Relaxed structures from a DFT study of Mo on W's site at the 1/2⟨111⟩ screw dislocation in W (Im-3m)

They can include metastable forms and reference structures, such as a clean host or a free molecule. Learned potentials proposed many of the starting structures, and made any amorphous part.

The defect in the dipole's cell (MoW692), relaxed in PBEsol with the first 510 atoms held:
693
Lattice="27.0911 -24.573 1.3645 27.0911 24.573 -1.3645 0 0 8.1959" pbc="T T T"
W 27.739 21.22 -1.048
W 14.846 12.286 -0.56
W 38.057 12.286 -0.622
W 18.725 10.058 -0.394
W 34.188 10.056 -0.444
W 18.725 14.513 -0.394
W 34.188 14.516 -0.444
W 18.73 5.598 -0.292
W 22.596 7.825 -0.271
W 30.321 7.82 -0.297
W 26.46 10.053 -0.285
W 22.595 12.285 -0.315
W 30.324 12.285 -0.341
W 26.46 14.517 -0.285
W 22.596 16.746 -0.27
W 30.321 16.75 -0.297
W 30.312 3.35 -0.165
W 26.457 5.587 -0.202
W 26.457 18.983 -0.201
W 30.312 21.222 -0.164
W 18.73 1.13 -0.056
W 9.648 3.382 -0.082
W 22.593 3.359 -0.137
W 26.447 1.117 -0.048
W 26.448 23.455 -0.047
W 9.663 7.834 0.073
W 18.719 -3.354 0.215
W 14.889 -1.138 0.218
W 13.558 5.616 0.33
W 13.552 10.061 0.293
W 4.501 -1.111 0.377
W 36.767 14.515 0.355
W 14.84 -5.6 0.491
W 8.349 1.134 0.536
W 17.436 7.83 0.506
W 32.897 7.823 0.546
W 17.432 12.285 0.46
W 32.9 12.285 0.502
W 32.897 16.749 0.546
W 38.052 -10.062 0.614
W 4.494 3.365 0.618
W 21.306 10.056 0.584
W 29.036 10.053 0.603
W 25.172 12.285 0.616
W 21.306 14.514 0.584
W 29.035 14.518 0.603
W 13.577 1.143 0.677
W 17.444 3.369 0.681
W 21.307 5.595 0.679
W 29.031 5.586 0.688
W 25.172 7.822 0.658
W 25.172 16.748 0.659
W 29.031 18.985 0.689
W 10.966 -7.831 0.756
W 10.956 -3.378 0.835
W 25.167 3.355 0.781
W 25.166 21.217 0.783
W 21.302 1.125 0.865
W 29.02 1.113 0.852
W 8.365 5.604 0.854
W 7.092 -5.594 1.009
W 29.011 -3.359 1.044
W 17.446 -1.116 1.026
W 25.157 -1.118 0.955
W 25.147 -18.984 1.107
W 25.147 -5.588 1.108
W 21.292 -3.351 1.072
W 12.257 3.415 1.137
W 12.257 7.837 1.137
W 32.874 -18.973 1.198
W 29.008 -16.746 1.177
W 25.144 -14.517 1.191
W 21.28 -12.286 1.248
W 29.009 -12.286 1.222
W 25.144 -10.054 1.192
W 21.283 -7.821 1.204
W 29.009 -7.825 1.177
W 32.874 -5.599 1.199
W 7.067 -1.116 1.246
W 32.879 -14.514 1.3
W 32.879 -10.059 1.301
W 17.422 -5.593 1.263
W 16.141 10.059 1.327
W 35.477 12.286 1.317
W 16.141 14.512 1.328
W 17.416 -10.056 1.35
W 13.556 -3.378 1.437
W 3.211 1.126 1.408
W 16.149 5.603 1.419
W 35.476 16.746 1.351
W 13.547 -12.287 1.528
W 36.758 -12.287 1.467
W 13.547 -7.831 1.515
W 20.017 7.828 1.501
W 23.884 10.054 1.53
W 31.611 10.053 1.461
W 20.015 12.285 1.454
W 27.748 12.285 1.518
W 23.884 14.516 1.531
W 31.611 14.518 1.461
W 10.935 1.141 1.594
W 7.069 3.37 1.591
W 23.882 5.591 1.617
W 31.605 5.588 1.551
W 27.747 7.82 1.56
W 27.747 16.75 1.561
W 23.882 18.98 1.618
W 31.605 18.983 1.552
W 40.643 -10.062 1.658
W 16.163 1.133 1.737
W 20.019 3.365 1.655
W 27.739 3.351 1.683
W 27.739 21.22 1.684
W 9.673 -5.6 1.781
W 23.876 1.121 1.778
W 27.728 -23.452 1.859
W 20.012 -1.111 1.896
W 27.729 -1.121 1.861
W 10.956 5.617 1.943
W 27.721 -18.98 2.021
W 27.722 -5.591 2.021
W 23.865 -3.352 1.955
W 31.585 -3.365 1.984
W 23.857 -16.751 2.078
W 31.587 -16.744 2.137
W 27.72 -14.516 2.108
W 23.856 -12.286 2.12
W 27.72 -10.055 2.108
W 23.857 -7.821 2.079
W 31.587 -7.828 2.138
W 19.999 -5.588 2.088
W 5.793 -3.355 2.058
W 16.145 -3.365 2.138
W 9.624 -1.138 2.056
W 38.057 12.286 2.11
W 31.589 -12.286 2.185
W 19.993 -10.054 2.177
W 1.929 -1.114 2.218
W 14.85 7.834 2.201
W 14.846 12.286 2.172
W 35.463 -14.513 2.311
W 16.127 -12.286 2.321
W 35.463 -10.06 2.311
W 16.128 -7.826 2.288
W 5.783 1.13 2.329
W 18.725 10.058 2.338
W 34.188 10.056 2.288
W 18.725 14.513 2.338
W 34.188 14.516 2.288
W 14.865 3.382 2.354
W 18.73 5.598 2.44
W 30.321 7.82 2.435
W 26.46 10.053 2.447
W 22.595 12.285 2.417
W 30.324 12.285 2.391
W 26.46 14.517 2.447
W 30.321 16.75 2.435
W 39.348 -12.287 2.501
W 12.256 -10.059 2.502
W 12.257 -5.603 2.502
W 12.258 -1.144 2.499
W 26.457 5.587 2.53
W 22.596 7.825 2.461
W 22.596 16.746 2.462
W 26.457 18.983 2.531
W 9.648 3.382 2.65
W 22.593 3.359 2.595
W 30.312 3.35 2.567
W 30.312 21.222 2.568
W 18.73 1.13 2.676
W 26.447 1.117 2.684
W 26.448 23.455 2.685
W 22.584 -1.114 2.787
W 30.302 -1.126 2.774
W 9.663 7.834 2.805
W 26.437 -21.217 2.856
W 8.368 -3.366 2.867
W 18.719 -3.354 2.947
W 26.438 -3.355 2.857
W 30.297 -18.976 2.959
W 26.432 -16.749 2.979
W 22.568 -14.518 3.035
W 26.432 -12.285 3.023
W 22.568 -10.053 3.035
W 26.432 -7.823 2.98
W 22.573 -5.587 2.95
W 30.297 -5.596 2.959
W 14.889 -1.138 2.95
W 13.552 10.061 3.025
W 34.168 -16.743 3.132
W 30.298 -14.515 3.054
W 18.704 -12.286 3.137
W 30.298 -10.057 3.055
W 18.707 -7.823 3.093
W 34.168 -7.831 3.133
W 4.501 -1.111 3.109
W 13.558 5.616 3.062
W 36.767 14.515 3.087
W 34.172 -12.286 3.178
W 14.84 -5.6 3.223
W 17.436 7.83 3.238
W 17.432 12.285 3.192
W 32.9 12.285 3.234
W 38.052 -14.512 3.345
W 14.837 -10.058 3.283
W 38.052 -10.062 3.346
W 8.349 1.134 3.268
W 32.897 7.823 3.278
W 21.306 10.056 3.316
W 29.036 10.053 3.335
W 25.172 12.285 3.348
W 21.306 14.514 3.316
W 29.035 14.518 3.335
W 32.897 16.749 3.278
W 13.577 1.143 3.409
W 4.494 3.365 3.35
W 17.444 3.369 3.413
W 21.307 5.595 3.411
W 29.031 5.586 3.42
W 25.172 7.822 3.39
W 25.172 16.748 3.391
W 29.031 18.985 3.421
W 10.966 -7.831 3.488
W 25.167 3.355 3.513
W 25.166 21.217 3.515
W 10.956 -3.378 3.567
W 21.302 1.125 3.597
W 29.02 1.113 3.584
W 8.365 5.604 3.586
W 7.092 -5.594 3.741
W 25.157 -1.118 3.687
W 29.011 -21.213 3.774
W 25.147 -18.984 3.839
W 25.147 -5.588 3.84
W 21.292 -3.351 3.804
W 29.011 -3.359 3.776
W 17.446 -1.116 3.758
W 32.874 -18.973 3.93
W 29.008 -16.746 3.909
W 25.144 -14.517 3.923
W 25.144 -10.054 3.924
W 21.283 -7.821 3.936
W 29.009 -7.825 3.909
W 32.874 -5.599 3.931
W 12.257 3.415 3.869
W 12.257 7.837 3.869
W 32.879 -14.514 4.032
W 21.28 -12.286 3.98
W 29.009 -12.286 3.954
W 32.879 -10.059 4.033
W 17.422 -5.593 3.995
W 7.067 -1.116 3.978
W 35.477 12.286 4.049
W 17.416 -10.056 4.082
W 3.211 1.126 4.14
W 16.141 10.059 4.059
W 16.141 14.512 4.06
W 35.476 16.746 4.083
W 36.758 -12.287 4.199
W 13.547 -7.831 4.247
W 13.556 -3.378 4.169
W 16.149 5.603 4.151
W 20.017 7.828 4.233
W 31.611 10.053 4.193
W 20.015 12.285 4.186
W 31.611 14.518 4.193
W 13.547 -12.287 4.26
W 10.935 1.141 4.326
W 7.069 3.37 4.323
W 23.882 5.591 4.349
W 31.605 5.588 4.283
W 27.747 7.82 4.292
W 23.884 10.054 4.262
W 27.748 12.285 4.25
W 23.884 14.516 4.263
W 27.747 16.75 4.293
W 31.605 18.983 4.283
W 40.643 -10.062 4.39
W 20.019 3.365 4.387
W 27.739 3.351 4.415
W 23.882 18.98 4.35
W 27.739 21.22 4.416
W 9.673 -5.6 4.513
W 16.163 1.133 4.469
W 23.876 1.121 4.51
W 27.728 -23.452 4.591
W 20.012 -1.111 4.628
W 27.729 -1.121 4.593
W 23.865 -3.352 4.687
W 31.585 -3.365 4.716
W 10.956 5.617 4.675
W 27.721 -18.98 4.753
W 23.857 -16.751 4.81
W 27.72 -14.516 4.84
W 27.72 -10.055 4.84
W 23.857 -7.821 4.811
W 19.999 -5.588 4.82
W 27.722 -5.591 4.753
W 5.793 -3.355 4.79
W 9.624 -1.138 4.788
W 38.057 12.286 4.842
W 31.587 -16.744 4.869
W 23.856 -12.286 4.852
W 31.589 -12.286 4.917
W 19.993 -10.054 4.909
W 31.587 -7.828 4.87
W 16.145 -3.365 4.87
W 14.85 7.834 4.933
W 14.846 12.286 4.904
W 35.463 -14.513 5.043
W 35.463 -10.06 5.043
W 16.128 -7.827 5.02
W 1.929 -1.114 4.95
W 34.188 10.056 5.02
W 34.188 14.516 5.02
W 16.127 -12.286 5.053
W 5.783 1.13 5.061
W 14.865 3.382 5.086
W 18.725 10.058 5.07
W 22.595 12.285 5.149
W 30.324 12.285 5.123
W 18.725 14.513 5.07
W 39.348 -12.287 5.233
W 12.256 -10.059 5.234
W 12.257 -5.603 5.234
W 12.258 -1.144 5.231
W 18.73 5.598 5.172
W 22.596 7.825 5.193
W 30.321 7.82 5.167
W 26.46 10.053 5.179
W 26.46 14.517 5.179
W 22.596 16.746 5.194
W 30.321 16.75 5.167
W 22.593 3.359 5.327
W 30.312 3.35 5.299
W 26.457 5.587 5.262
W 26.457 18.983 5.263
W 30.312 21.222 5.3
W 18.73 1.13 5.408
W 26.447 1.117 5.416
W 9.648 3.382 5.382
W 26.448 23.455 5.417
W 22.584 -1.114 5.519
W 30.302 -1.126 5.506
W 9.663 7.834 5.537
W 26.437 -21.217 5.588
W 8.368 -3.366 5.599
W 26.438 -3.355 5.589
W 30.297 -18.976 5.691
W 26.432 -16.749 5.711
W 26.432 -7.823 5.712
W 22.573 -5.587 5.682
W 30.297 -5.596 5.691
W 18.719 -3.354 5.679
W 14.889 -1.138 5.682
W 22.568 -14.518 5.767
W 30.298 -14.515 5.786
W 26.432 -12.285 5.755
W 22.568 -10.053 5.767
W 30.298 -10.057 5.786
W 18.707 -7.823 5.825
W 4.501 -1.111 5.841
W 13.558 5.616 5.794
W 13.552 10.061 5.757
W 36.767 14.515 5.819
W 34.168 -16.743 5.864
W 18.704 -12.286 5.869
W 34.172 -12.286 5.91
W 34.168 -7.831 5.865
W 17.432 12.285 5.924
W 14.837 -10.058 6.015
W 14.84 -5.6 5.955
W 8.349 1.134 6
W 17.436 7.83 5.97
W 32.897 7.823 6.01
W 21.306 10.056 6.048
W 32.9 12.285 5.966
W 21.306 14.514 6.048
W 32.897 16.749 6.01
W 38.052 -14.512 6.077
W 38.052 -10.062 6.078
W 13.577 1.143 6.141
W 4.494 3.365 6.082
W 17.444 3.369 6.145
W 21.307 5.595 6.143
W 25.172 7.822 6.122
W 29.036 10.053 6.067
W 25.172 12.285 6.08
W 29.035 14.518 6.067
W 25.172 16.748 6.123
W 10.966 -7.831 6.22
W 25.167 3.355 6.245
W 29.031 5.586 6.152
W 29.031 18.985 6.153
W 25.166 21.217 6.247
W 10.956 -3.378 6.299
W 21.302 1.125 6.329
W 29.02 1.113 6.316
W 8.365 5.604 6.318
W 25.157 -1.118 6.419
W 29.011 -21.213 6.506
W 7.092 -5.594 6.473
W 21.292 -3.351 6.536
W 29.011 -3.359 6.508
W 17.446 -1.116 6.49
W 25.147 -18.984 6.571
W 29.008 -16.746 6.641
W 29.009 -7.825 6.641
W 25.147 -5.588 6.572
W 12.257 3.415 6.601
W 12.257 7.837 6.601
W 32.874 -18.973 6.662
W 25.144 -14.517 6.655
W 21.28 -12.286 6.712
W 29.009 -12.286 6.686
W 25.144 -10.054 6.655
W 21.283 -7.821 6.668
W 17.422 -5.593 6.727
W 32.874 -5.599 6.663
W 7.067 -1.116 6.71
W 32.879 -14.514 6.764
W 17.416 -10.056 6.814
W 32.879 -10.059 6.765
W 16.141 10.059 6.791
W 35.477 12.286 6.781
W 16.141 14.512 6.792
W 35.476 16.746 6.815
W 36.758 -12.287 6.931
W 13.556 -3.378 6.901
W 3.211 1.126 6.872
W 16.149 5.603 6.883
W 31.611 10.053 6.925
W 20.015 12.285 6.918
W 31.611 14.518 6.926
W 13.547 -12.287 6.992
W 13.547 -7.831 6.979
W 31.605 5.588 7.015
W 20.017 7.828 6.965
W 27.747 7.82 7.024
W 23.884 10.054 6.994
W 27.748 12.285 6.982
W 23.884 14.516 6.995
W 27.747 16.75 7.025
W 31.605 18.983 7.016
W 40.643 -10.062 7.122
W 10.935 1.141 7.058
W 7.069 3.37 7.055
W 20.019 3.365 7.119
W 27.739 3.351 7.147
W 23.882 5.591 7.081
W 23.882 18.98 7.082
W 9.673 -5.6 7.245
W 16.163 1.133 7.201
W 23.876 1.121 7.242
W 27.728 -23.452 7.323
W 27.729 -1.121 7.325
W 23.865 -3.352 7.419
W 31.585 -3.365 7.448
W 20.012 -1.111 7.36
W 10.956 5.617 7.407
W 27.721 -18.98 7.485
W 23.857 -16.751 7.542
W 23.857 -7.821 7.543
W 27.722 -5.591 7.485
W 5.793 -3.355 7.522
W 9.624 -1.138 7.52
W 31.587 -16.744 7.601
W 27.72 -14.516 7.572
W 23.856 -12.286 7.584
W 31.589 -12.286 7.649
W 19.993 -10.054 7.641
W 27.72 -10.055 7.572
W 31.587 -7.828 7.602
W 19.999 -5.588 7.552
W 16.145 -3.365 7.602
W 1.929 -1.114 7.682
W 14.85 7.834 7.665
W 35.463 -14.513 7.775
W 16.127 -12.286 7.785
W 35.463 -10.06 7.775
W 16.128 -7.827 7.752
W 5.783 1.13 7.793
W 14.865 3.382 7.819
W 39.348 -12.287 7.966
W 12.256 -10.059 7.966
W 12.257 -5.603 7.966
W 12.258 -1.144 7.963
W 30.302 -1.126 8.238
W 26.437 -21.217 8.32
W 8.368 -3.366 8.331
W 26.438 -3.355 8.321
W 22.584 -1.114 8.251
W 30.297 -18.976 8.423
W 26.432 -16.749 8.443
W 26.432 -7.823 8.444
W 22.573 -5.587 8.414
W 30.297 -5.596 8.423
W 22.568 -14.518 8.499
W 30.298 -14.515 8.518
W 26.432 -12.285 8.487
W 22.568 -10.053 8.499
W 30.298 -10.057 8.519
W 34.168 -16.743 8.596
W 18.704 -12.286 8.601
W 34.172 -12.286 8.642
W 18.707 -7.823 8.557
W 34.168 -7.831 8.597
W 14.837 -10.058 8.748
W 38.052 -14.512 8.809
W 29.011 -21.213 9.238
W 44.512 5.592 -0.101
W 40.646 3.377 0.075
W 34.161 -3.37 0.227
W 38.029 -1.143 0.23
W 40.638 7.83 0.152
W 47.11 -3.366 0.289
W 43.255 -1.135 0.371
W 50.966 -1.122 0.412
W 36.764 5.599 0.417
W 36.767 10.057 0.356
W 47.1 1.11 0.53
W 38.047 -5.616 0.576
W 36.717 1.138 0.691
W 32.885 3.353 0.693
W 47.089 5.589 0.723
W 21.307 18.976 0.68
W 41.941 -7.835 0.834
W 43.235 3.364 0.774
W 43.219 7.826 0.924
W 41.956 -3.382 0.987
W 32.875 -1.131 0.964
W 45.822 -5.601 1.073
W 39.349 1.145 1.141
W 39.347 5.604 1.139
W 39.348 10.059 1.138
W 21.283 -16.751 1.204
W 49.684 -3.36 1.229
W 36.74 -3.382 1.284
W 45.821 -1.131 1.309
W 17.416 -14.517 1.351
W 36.754 -7.834 1.438
W 49.674 1.114 1.421
W 35.476 7.826 1.352
W 35.459 3.365 1.503
W 20.018 16.743 1.502
W 41.981 1.139 1.586
W 45.81 3.354 1.582
W 40.649 -5.617 1.696
W 31.593 1.11 1.744
W 44.527 -7.831 1.871
W 35.442 -1.133 1.903
W 41.931 5.599 1.86
W 41.928 10.057 1.919
W 23.865 -21.221 1.955
W 44.535 -3.371 2.047
W 40.671 -1.141 2.04
W 38.057 7.83 2.125
W 19.993 -14.519 2.178
W 35.456 -5.603 2.22
W 48.393 -1.127 2.231
W 38.048 3.377 2.204
W 52.247 1.117 2.321
W 44.536 1.115 2.392
W 48.382 3.35 2.438
W 34.182 5.592 2.377
W 39.348 -7.838 2.502
W 39.348 -3.415 2.502
W 34.159 1.115 2.614
W 44.512 5.593 2.631
W 43.24 -5.605 2.785
W 40.648 3.378 2.806
W 40.638 7.831 2.884
W 22.573 -18.986 2.95
W 34.161 -3.37 2.959
W 47.11 -3.366 3.021
W 38.028 -1.142 2.961
W 18.707 -16.75 3.093
W 43.256 -1.135 3.102
W 50.966 -1.122 3.144
W 36.764 5.599 3.15
W 36.767 10.057 3.088
W 38.047 -5.616 3.309
W 47.102 1.11 3.262
W 36.716 1.137 3.424
W 32.885 3.353 3.425
W 21.308 18.976 3.412
W 43.236 3.365 3.507
W 47.09 5.589 3.456
W 41.941 -7.835 3.567
W 41.956 -3.382 3.72
W 32.875 -1.131 3.696
W 43.219 7.826 3.656
W 45.821 -5.601 3.805
W 21.283 -16.751 3.936
W 39.349 1.144 3.876
W 39.347 5.603 3.871
W 39.348 10.059 3.87
W 36.74 -3.382 4.016
W 49.684 -3.36 3.961
W 45.82 -1.131 4.041
W 17.416 -14.517 4.083
W 35.476 7.826 4.084
W 36.754 -7.834 4.17
W 49.674 1.114 4.153
W 35.459 3.365 4.234
W 20.018 16.743 4.234
W 41.981 1.138 4.317
W 45.81 3.353 4.314
W 40.649 -5.617 4.428
W 31.593 1.111 4.476
W 44.527 -7.831 4.603
W 35.442 -1.133 4.635
W 41.93 5.599 4.592
W 23.865 -21.221 4.687
W 41.928 10.057 4.651
W 44.536 -3.371 4.779
W 40.671 -1.142 4.774
W 19.993 -14.519 4.91
W 38.048 3.377 4.937
W 38.057 7.831 4.857
W 35.456 -5.603 4.952
W 48.393 -1.127 4.963
W 44.536 1.115 5.125
W 52.247 1.117 5.053
W 34.183 5.592 5.109
W 39.348 -7.838 5.234
W 39.349 -3.415 5.234
W 48.382 3.35 5.17
W 34.159 1.115 5.346
W 44.511 5.591 5.363
W 43.24 -5.605 5.517
W 40.648 3.378 5.537
W 40.638 7.83 5.616
W 22.573 -18.986 5.682
W 34.161 -3.37 5.691
W 38.028 -1.141 5.693
W 18.706 -16.75 5.826
W 47.11 -3.366 5.753
W 43.254 -1.135 5.833
W 36.767 10.057 5.82
W 50.966 -1.122 5.876
W 36.764 5.599 5.881
W 38.047 -5.616 6.041
W 47.102 1.11 5.994
W 21.307 18.976 6.144
W 36.718 1.138 6.155
W 32.885 3.353 6.157
W 43.233 3.361 6.239
W 47.089 5.588 6.187
W 41.941 -7.835 6.299
W 32.875 -1.131 6.428
W 43.219 7.826 6.388
W 45.822 -5.601 6.537
W 41.957 -3.383 6.451
W 39.353 1.142 6.608
W 39.347 5.603 6.603
W 39.348 10.059 6.602
W 21.283 -16.751 6.668
W 36.741 -3.382 6.748
W 49.684 -3.36 6.693
W 17.416 -14.517 6.815
W 45.82 -1.131 6.774
W 35.476 7.826 6.816
W 36.754 -7.834 6.902
W 49.674 1.114 6.885
Mo 41.98 1.136 7.048
W 35.46 3.365 6.966
W 45.808 3.352 7.046
W 20.018 16.743 6.966
W 40.649 -5.617 7.16
W 31.593 1.111 7.208
W 44.527 -7.831 7.335
W 41.93 5.598 7.324
W 23.865 -21.221 7.419
W 35.442 -1.133 7.367
W 41.928 10.057 7.383
W 44.535 -3.37 7.511
W 40.672 -1.137 7.503
W 19.993 -14.519 7.642
W 38.057 7.831 7.589
W 35.456 -5.603 7.684
W 48.392 -1.127 7.695
W 38.048 3.378 7.668
W 52.247 1.117 7.785
W 34.182 5.592 7.841
W 44.532 1.114 7.856
W 48.382 3.351 7.902
W 39.348 -7.838 7.966
W 39.35 -3.413 7.966
W 34.159 1.115 8.077
W 43.24 -5.605 8.249
W 22.572 -18.986 8.414
W 18.707 -16.75 8.557
